Relaxed surfaces of ZrO (C2/m)

Miller indices refer to the conventional cell with roughly a = 10.1 Å, b = 4.5 Å, c = 6.3 Å, beta = 107.5°. A slab's termination, or an adsorbate's site, needn't be the most stable one. Unless it was free, the lattice is the bulk crystal's, which may come from another functional.

A (010) slab (25 O and 25 Zr atoms), relaxed in r2SCAN:
50
Lattice="6.3215 0 0 3.005 9.6619 0 0 0 23.9431" pbc="T T F"
O 1.502 4.831 7.364
O 1.767 1.747 7.455
O 4.658 1.767 7.487
Zr 3.21 3.469 7.539
Zr 6.117 6.193 7.539
O 4.669 7.895 7.487
O 7.559 7.915 7.455
Zr 3.161 0 7.588
Zr 6.338 3.124 7.648
Zr 2.989 6.538 7.648
Zr 1.606 1.526 9.719
Zr 4.746 1.468 9.72
O 3.146 3.158 9.721
Zr 4.663 4.831 9.731
O 6.181 6.504 9.721
Zr 7.721 8.136 9.719
Zr 4.58 8.194 9.72
O 0 0 9.764
O 6.304 3.184 9.755
O 3.023 6.478 9.755
Zr 3.161 0 11.972
O 1.619 1.698 11.972
O 4.639 1.697 11.972
Zr 6.261 3.234 11.972
Zr 3.122 3.421 11.972
O 1.502 4.831 11.972
Zr 6.204 6.241 11.972
Zr 3.065 6.428 11.972
O 4.688 7.965 11.972
O 7.708 7.964 11.972
O 0 0 14.179
Zr 1.606 1.526 14.224
Zr 4.746 1.468 14.223
O 3.146 3.158 14.223
O 6.304 3.184 14.188
Zr 4.663 4.831 14.212
O 3.023 6.478 14.188
O 6.181 6.504 14.223
Zr 7.721 8.136 14.224
Zr 4.58 8.194 14.223
Zr 6.338 3.124 16.295
Zr 2.989 6.538 16.295
Zr 3.161 0 16.355
Zr 3.21 3.469 16.404
Zr 6.117 6.193 16.404
O 1.767 1.747 16.488
O 4.658 1.767 16.456
O 4.669 7.895 16.456
O 7.559 7.915 16.488
O 1.502 4.831 16.579

A (20-1) slab (15 O and 15 Zr atoms), relaxed in r2SCAN with the first 10 atoms held:
30
Lattice="4.4715 0 0 2.2358 6.8236 0 0 0 26.3805" pbc="T T F"
Zr 2.236 2.313 11.976
O 2.236 0.009 12.075
O 4.472 2.096 12.118
O 2.236 4.464 12.096
Zr 2.236 6.616 12.217
O 2.236 2.194 14.263
Zr 2.236 4.486 14.313
Zr 4.472 6.697 14.334
Zr 4.472 2.084 14.355
O 4.472 4.376 14.405
O 2.236 4.393 7.543
O 4.472 2.519 7.554
O 4.472 6.802 7.586
Zr 2.236 2.102 7.689
Zr 4.472 4.729 7.673
Zr 2.236 0.067 9.812
Zr 4.472 2.233 9.839
Zr 2.236 4.463 9.818
O 4.472 4.556 9.819
O 2.236 6.758 9.946
O 4.472 2.107 16.537
O 2.236 4.427 16.511
O 4.472 6.628 16.56
Zr 4.472 4.292 16.696
Zr 2.236 6.729 16.672
Zr 4.472 2.09 18.642
Zr 2.236 4.331 18.708
Zr 4.472 6.657 18.708
O 2.236 2.1 19.082
O 2.236 6.595 19.067

A (001) slab (15 O and 15 Zr atoms), relaxed in r2SCAN with the first 13 atoms held:
30
Lattice="4.4715 0 0 -2.2358 5.0592 0 0 0 32.1106" pbc="T T F"
Zr 2.236 0.074 12.484
O 0 0.206 12.538
O 0 3.182 13.536
O 2.236 1.098 14.535
Zr 0 1.231 14.589
Zr 0 4.078 15.496
O 2.236 4.305 15.621
Zr 2.236 2.243 16.555
O 2.236 0.181 17.488
Zr 0 0.408 17.613
Zr 0 3.256 18.52
O 2.236 3.388 18.574
O 0 1.304 19.573
O 0 4.816 7.791
Zr 0 2.971 8.443
O 2.236 2.856 8.587
Zr 2.236 0.844 9.414
O 0 1.092 9.577
Zr 2.236 4.08 10.542
O 2.236 2.041 11.446
Zr 0 2.286 11.551
O 0 4.244 20.603
Zr 2.236 4.421 20.6
O 2.236 2.41 21.543
Zr 0 2.177 21.599
Zr 2.236 0.373 22.641
O 0 3.414 23.56
Zr 2.236 3.447 23.574
Zr 0 1.49 24.54
O 2.236 1.547 24.646

A (51-1) slab (30 O and 30 Zr atoms), relaxed in r2SCAN:
60
Lattice="7.7432 0 0 -0.0609 9.5679 0 0 0 26.2123" pbc="T T F"
O 4.37 3.186 7.557
Zr 0.554 3.182 7.794
O 1.46 1.559 8.496
Zr 5.17 1.651 8.486
Zr 5.132 4.721 8.586
O 1.34 4.811 8.573
Zr 5.16 7.91 8.782
O 1.36 7.957 8.794
Zr 2.557 0.009 9.18
O 6.555 0 9.401
Zr 2.541 6.293 9.357
O 6.489 6.325 9.381
Zr 0.016 1.63 10.231
Zr -0.019 4.74 10.328
O 3.861 4.754 10.348
O 3.922 1.445 10.365
Zr 7.66 7.894 10.383
O 3.746 7.973 10.365
Zr 5.166 3.192 11.14
O 1.392 9.536 11.116
O 1.301 3.098 11.347
Zr 5.193 9.388 11.313
O 6.474 1.567 12.101
Zr 2.601 4.749 12.134
Zr 2.658 1.477 12.217
O 6.511 4.63 12.241
Zr 2.574 7.902 12.246
O 6.467 7.889 12.24
Zr 0.031 6.336 12.963
O 3.901 3.092 13.081
O 3.91 6.246 13.131
Zr 0.037 3.002 13.249
O 1.344 1.45 13.972
Zr 5.237 1.436 13.967
O 1.3 4.709 13.971
Zr 5.154 7.861 13.995
Zr 5.211 4.589 14.078
O 1.338 7.771 14.111
O 6.511 6.241 14.866
Zr 2.558 9.518 14.899
Zr 2.645 6.146 15.072
O 6.358 9.37 15.096
Zr 0.152 1.444 15.829
O 4.065 1.365 15.847
O 3.889 7.893 15.847
Zr 0.087 4.598 15.884
O 3.95 4.585 15.864
Zr 0.052 7.708 15.981
O 1.322 3.013 16.831
O 1.256 9.338 16.812
Zr 5.27 3.046 16.855
Zr 5.255 9.329 17.033
Zr 2.651 1.428 17.43
O 6.451 1.382 17.418
O 6.472 4.528 17.64
Zr 2.679 4.617 17.626
Zr 2.641 7.688 17.726
O 6.351 7.779 17.716
Zr 7.257 6.157 18.418
O 3.441 6.152 18.655

A (110) slab (30 O and 30 Zr atoms), relaxed in r2SCAN with the first 24 atoms held:
60
Lattice="6.3215 0 0 3.005 10.6465 0 0 0 27.1745" pbc="T T F"
O 1.572 3.414 11.558
O 4.664 3.414 11.558
O 3.075 8.738 11.558
O 6.167 8.737 11.558
Zr 3.161 1.878 12.269
Zr 4.663 7.201 12.269
O 1.657 0.342 12.98
O 4.749 0.342 12.98
O 3.16 5.666 12.98
O 6.252 5.665 12.98
Zr 1.585 4.224 13.647
Zr 3.087 9.547 13.647
Zr 4.716 4.122 13.694
Zr 6.219 9.445 13.694
O 6.322 2.817 14.298
O 7.824 8.14 14.298
Zr 4.737 1.41 14.949
Zr 1.605 1.512 14.902
Zr 6.239 6.733 14.949
Zr 3.108 6.835 14.902
O 1.572 5.293 15.616
O 4.664 5.292 15.616
O 3.075 10.616 15.616
O 6.167 10.615 15.616
O 2.086 1.341 7.712
O 3.589 6.664 7.712
Zr 4.603 5.084 8.261
Zr 6.105 10.407 8.261
O 3.24 3.665 9.029
O 6.236 3.652 8.965
O 4.743 8.988 9.029
O 7.739 8.975 8.965
Zr 1.616 2.309 9.386
Zr 3.119 7.633 9.386
Zr 4.796 2.249 9.748
Zr 6.299 7.573 9.748
O 6.373 0.944 10.221
O 7.875 6.267 10.221
Zr 3.136 4.953 10.847
Zr 4.638 10.276 10.847
Zr 6.241 4.868 10.858
Zr 7.743 10.191 10.858
Zr 3.155 3.79 16.32
Zr 4.658 9.113 16.32
O 1.681 2.194 16.997
O 4.697 2.207 16.961
O 3.183 7.517 16.997
O 6.2 7.531 16.961
Zr 6.332 0.731 17.71
Zr 7.835 6.054 17.71
Zr 3.201 0.631 17.866
Zr 4.704 5.955 17.866
O 6.382 4.673 18.566
O 7.885 9.996 18.566
Zr 4.84 3.143 18.848
Zr 6.343 8.466 18.848
Zr 1.609 3.156 18.905
Zr 3.111 8.48 18.905
O 3.248 2.076 19.542
O 4.751 7.399 19.542

A (021) slab (50 O and 50 Zr atoms), relaxed in r2SCAN:
100
Lattice="9.4632 0 0 -4.0927 13.7656 0 0 0 25.4829" pbc="T T F"
O -2.743 12.836 7.18
Zr 2.794 0.203 7.956
O 6.7 3.427 8.03
Zr 0.771 7.065 8.039
O 4.652 10.24 8.045
O 4.864 0.63 8.227
O 2.85 7.472 8.222
Zr -2.891 11.185 8.196
Zr -0.819 4.234 8.273
Zr 6.915 1.384 8.668
Zr 4.902 8.245 8.655
O -0.436 2.235 8.919
Zr 3.01 5.427 8.942
O -2.516 9.055 8.926
Zr 0.97 12.302 8.939
Zr 1.634 2.761 9.349
O 5.113 6.123 9.313
Zr -0.444 9.606 9.313
O 3.061 12.993 9.27
O 3.721 3.473 9.515
O 1.644 10.353 9.492
Zr 3.778 10.951 9.838
Zr 5.83 4.058 9.862
O 2.165 0.621 9.954
O 0.064 7.51 9.989
Zr 2.231 8.364 10.232
O 5.885 11.556 10.25
Zr 4.331 1.485 10.255
O 7.933 4.663 10.279
Zr 0.584 5.422 10.647
Zr -1.451 12.29 10.652
O 2.698 6.182 10.992
Zr 6.344 9.382 11.048
O 0.65 13.054 10.972
Zr 8.395 2.495 11.064
O 1.069 3.281 11.395
Zr 4.776 6.818 11.395
O -0.984 10.15 11.369
Zr 2.736 13.697 11.365
O 8.96 0.533 11.696
O 6.904 7.422 11.714
Zr 1.598 1.186 12.036
O 5.367 4.7 11.989
O 3.328 11.57 11.966
Zr -0.455 8.074 12.054
O 3.718 1.807 12.414
Zr 7.481 5.481 12.376
O 1.67 8.695 12.41
Zr 5.441 12.354 12.355
Zr 5.793 2.575 12.741
Zr 3.747 9.457 12.741
O 7.869 3.342 13.069
Zr 2.054 6.56 13.128
O 5.824 10.219 13.073
Zr 0.014 13.434 13.107
Zr 0.525 3.963 13.447
Zr -1.514 10.841 13.429
O 6.22 0.449 13.494
O 4.166 7.344 13.517
O 2.627 4.616 13.787
O 0.591 11.493 13.768
O 1.054 1.868 14.088
Zr 4.758 5.218 14.118
O -0.985 8.764 14.114
Zr 2.718 12.096 14.087
Zr 3.192 2.654 14.418
Zr 1.151 9.533 14.435
O 6.844 5.861 14.511
O 4.796 12.732 14.491
Zr -0.517 6.625 14.831
Zr -2.553 13.492 14.836
O 3.654 0.486 15.204
Zr 7.256 3.664 15.228
O 1.609 7.359 15.233
Zr 5.263 10.551 15.251
O -0.041 4.528 15.529
O -2.032 11.405 15.494
Zr 5.757 1.091 15.621
Zr 3.717 7.964 15.645
O 7.866 1.676 15.968
O 5.851 8.562 15.99
Zr 0.49 2.388 16.133
O 4.434 5.922 16.213
Zr -1.525 9.309 16.17
O 2.382 12.792 16.17
Zr 6.524 6.612 16.543
Zr 4.485 13.488 16.541
O 2.56 2.914 16.564
O 0.547 9.86 16.557
Zr 4.672 3.765 16.815
Zr 2.592 10.67 16.827
Zr 2.943 0.915 17.21
O 6.723 4.519 17.255
Zr 0.922 7.729 17.287
O 4.644 11.442 17.26
O 2.842 8.675 17.438
Zr -2.739 11.85 17.444
O 4.887 1.722 17.453
Zr -0.671 4.946 17.527
O 0.774 6.078 18.303

A (51-3) slab (35 O and 35 Zr atoms), relaxed in r2SCAN:
70
Lattice="7.1805 0 0 1.2389 12.2077 0 0 0 25.4047" pbc="T T F"
O 7.094 7.469 7.627
O 4.927 1.045 7.694
Zr 1.99 6.895 7.738
Zr 2.929 1.764 7.93
O 2.802 8.754 7.932
O 0.893 2.113 8.084
Zr 5.05 8.02 8.101
Zr 6.076 2.583 8.445
O 3.895 3.442 8.487
Zr 7.802 9.311 8.698
O 2.781 0.074 9.04
O 6.309 4.652 9.119
O 1.259 11.385 9.143
Zr 4.236 5.311 9.195
Zr 3.399 10.373 9.187
Zr 6.304 11.977 9.431
O 2.138 5.832 9.542
Zr 7.232 6.525 9.808
Zr 0.79 1.108 10.056
O 5.034 7.172 10.115
Zr 3.613 2.576 10.728
O 7.777 8.536 10.689
Zr 5.579 9.246 10.792
O 1.452 3.094 11.085
Zr 6.514 3.807 11.218
O 3.493 9.814 11.199
O 4.278 4.586 11.315
Zr 1.398 10.513 11.338
O 6.39 11.178 11.623
Zr 2.078 5.133 11.688
O 0.693 0.366 12.161
Zr 5.675 1.055 12.222
Zr 5.053 6.426 12.198
O 2.849 7.055 12.443
O 3.634 1.629 12.702
Zr 7.844 7.733 12.702
O 5.658 8.411 12.961
Zr 1.593 2.203 13.183
O 6.575 2.892 13.244
Zr 3.455 9.04 13.207
Zr 6.429 10.333 13.717
O 2.117 4.288 13.782
Zr 7.109 4.953 14.067
O 4.229 10.88 14.09
O 5.014 5.652 14.205
Zr 1.993 11.659 14.186
O 5.817 0.164 14.32
Zr 2.928 6.22 14.613
Zr 3.655 0.682 14.677
O 0.73 6.93 14.715
Zr 6.479 2.151 15.348
O 3.473 8.294 15.29
Zr 1.275 8.941 15.596
O 6.369 9.634 15.863
Zr 2.204 3.489 15.973
Zr 5.108 5.094 16.217
Zr 4.271 10.155 16.21
O 7.248 4.081 16.261
O 2.198 10.815 16.286
O 4.487 3.185 16.365
Zr 0.705 6.155 16.707
O 4.613 12.024 16.917
Zr 1.192 0.675 16.959
O 6.375 1.145 17.32
Zr 3.457 7.447 17.303
Zr 4.339 1.494 17.475
O 5.705 6.713 17.472
O 2.341 2.213 17.71
Zr 6.517 8.571 17.667
O 1.413 7.997 17.778

A (021) slab (25 O and 25 Zr atoms), relaxed in r2SCAN with the first 20 atoms held:
50
Lattice="7.1805 0 0 2.6969 9.0708 0 0 0 25.1361" pbc="T T F"
Zr 2.121 2.096 10.645
O 1.992 4.332 10.969
Zr 7.136 8.716 11.012
O 4.326 1.909 11.346
Zr 1.98 6.54 11.328
O 9.181 8.727 11.693
O 4.159 6.474 12.04
Zr 6.505 1.843 12.059
O 6.493 4.05 12.417
Zr 4.046 8.737 12.374
Zr 6.364 6.287 12.741
Zr 1.501 3.836 13.109
O 6.235 8.523 13.066
Zr 3.526 1.661 13.424
O 8.569 6.1 13.443
O 3.546 3.847 13.79
O 5.704 1.594 14.137
Zr 3.567 6.034 14.155
Zr 5.591 3.858 14.47
O 3.555 8.242 14.514
O 1.225 0.996 7.182
Zr 7.756 2.721 7.947
O 5.805 7.344 8.034
Zr 2.756 0.362 8.193
O 7.945 4.818 8.221
Zr 7.798 7.01 8.628
O 4.9 0.166 8.894
Zr 2.824 4.414 8.94
Zr 4.999 2.283 9.3
O 2.754 6.614 9.255
O 4.879 4.505 9.522
Zr 4.92 6.711 9.871
O 7.162 2.221 9.96
Zr 6.958 4.541 10.254
O 4.925 8.915 10.259
Zr 0.728 1.407 14.852
O 7.798 3.646 15.214
Zr 5.771 8.029 15.245
O 2.897 1.285 15.491
Zr 7.796 5.844 15.611
O 7.856 8.036 15.98
Zr 5.076 1.153 16.175
O 2.801 5.935 16.213
O 5.163 3.291 16.612
Zr 2.756 8.13 16.559
Zr 4.973 5.568 16.857
Zr 7.201 3.132 17.227
O 4.774 7.731 17.285
Zr 2.273 0.765 17.446
O 6.997 5.198 17.505

A (51-2) slab (30 O and 30 Zr atoms), relaxed in r2SCAN with the first 22 atoms held:
60
Lattice="7.1805 0 0 1.458 10.8542 0 0 0 25.5512" pbc="T T F"
O 6.476 0.097 11.043
O 7.25 5.558 11.004
Zr 2.275 6.187 11.367
O 3.796 1.422 11.691
O 4.48 6.816 11.729
Zr 6.658 7.486 11.978
Zr 5.985 2.035 12.077
O 0.85 2.695 12.243
Zr 2.895 3.355 12.409
Zr 3.679 8.758 12.508
O 5.083 3.968 12.795
O 5.858 9.429 12.756
Zr 8.063 10.058 13.119
O 2.404 5.293 13.443
O 3.088 10.687 13.481
Zr 3.808 0.503 13.73
Zr 4.593 5.906 13.829
O 6.638 6.566 13.995
Zr 1.502 7.226 14.161
Zr 0.829 1.775 14.26
O 3.008 2.446 14.508
O 3.691 7.839 14.547
O 4.87 9.716 7.161
Zr 6.67 9.417 7.948
O 0.924 4.869 8.278
O 1.571 10.08 8.279
Zr 2.941 5.505 8.492
Zr 3.73 10.583 8.504
O 4.98 5.872 8.66
Zr 6.907 6.379 8.884
O 1.529 1.717 9.101
Zr 6.527 1.064 9.19
O 2.038 7.121 9.366
Zr 3.641 2.25 9.688
O 5.866 3.008 9.939
O 6.669 8.381 9.911
Zr 0.956 3.624 10.128
Zr 1.653 8.985 10.274
O 3.698 9.646 10.459
Zr 4.969 4.854 10.693
Zr 5.756 10.309 10.667
Zr 5.208 3.049 14.824
O 8.12 9.143 15.131
O 7.392 3.63 15.336
Zr 2.513 4.38 15.578
Zr 3.114 9.833 15.656
O 5.222 10.478 15.774
Zr 5.894 0.181 16.101
Zr 6.489 5.597 16.108
O 0.804 0.973 16.26
O 1.544 6.271 16.27
Zr 3.778 7 16.531
O 5.493 2.121 16.877
O 5.934 7.475 17.016
Zr 8.111 8.269 17.081
Zr 0.591 2.833 17.279
O 2.514 3.317 17.611
Zr 5.289 9.354 17.551
Zr 4.554 3.715 17.734
O 6.588 4.342 17.939

A (201) slab (20 O and 20 Zr atoms), relaxed in r2SCAN with the first 15 atoms held:
40
Lattice="4.4715 0 0 -2.2358 9.1953 0 0 0 27.8884" pbc="T T F"
Zr 2.236 6.506 11.471
Zr 0 8.585 11.877
O 2.236 8.674 12.121
O 2.236 1.589 12.517
Zr 0 1.653 12.645
O 0 3.816 13.131
Zr 0 5.979 13.618
O 2.236 6.044 13.746
O 0 8.154 14.142
Zr 2.236 8.243 14.386
Zr 2.236 1.127 14.792
Zr 0 3.206 15.199
O 2.236 3.295 15.442
O 0 5.406 15.838
Zr 2.236 5.47 15.966
O 0 0.858 7.436
Zr 2.236 0.601 7.791
Zr 0 2.705 8.351
O 0 4.976 8.581
Zr 2.236 4.761 8.741
Zr 0 7.057 9.238
O 2.236 6.905 9.254
O 2.236 0.017 9.806
Zr 2.236 2.192 10.315
O 0 2.195 10.487
O 2.236 4.338 10.986
Zr 0 4.436 10.962
O 2.236 7.623 16.473
Zr 0 0.597 16.968
O 2.236 0.571 17.002
O 0 2.809 17.451
Zr 2.236 2.833 17.686
Zr 0 4.923 18.301
Zr 2.236 7.003 18.522
O 0 7.117 18.783
Zr 2.236 0.068 19.036
O 2.236 9.132 19.143
O 2.236 2.035 19.717
Zr 2.236 3.979 20.303
O 0 4.213 20.329
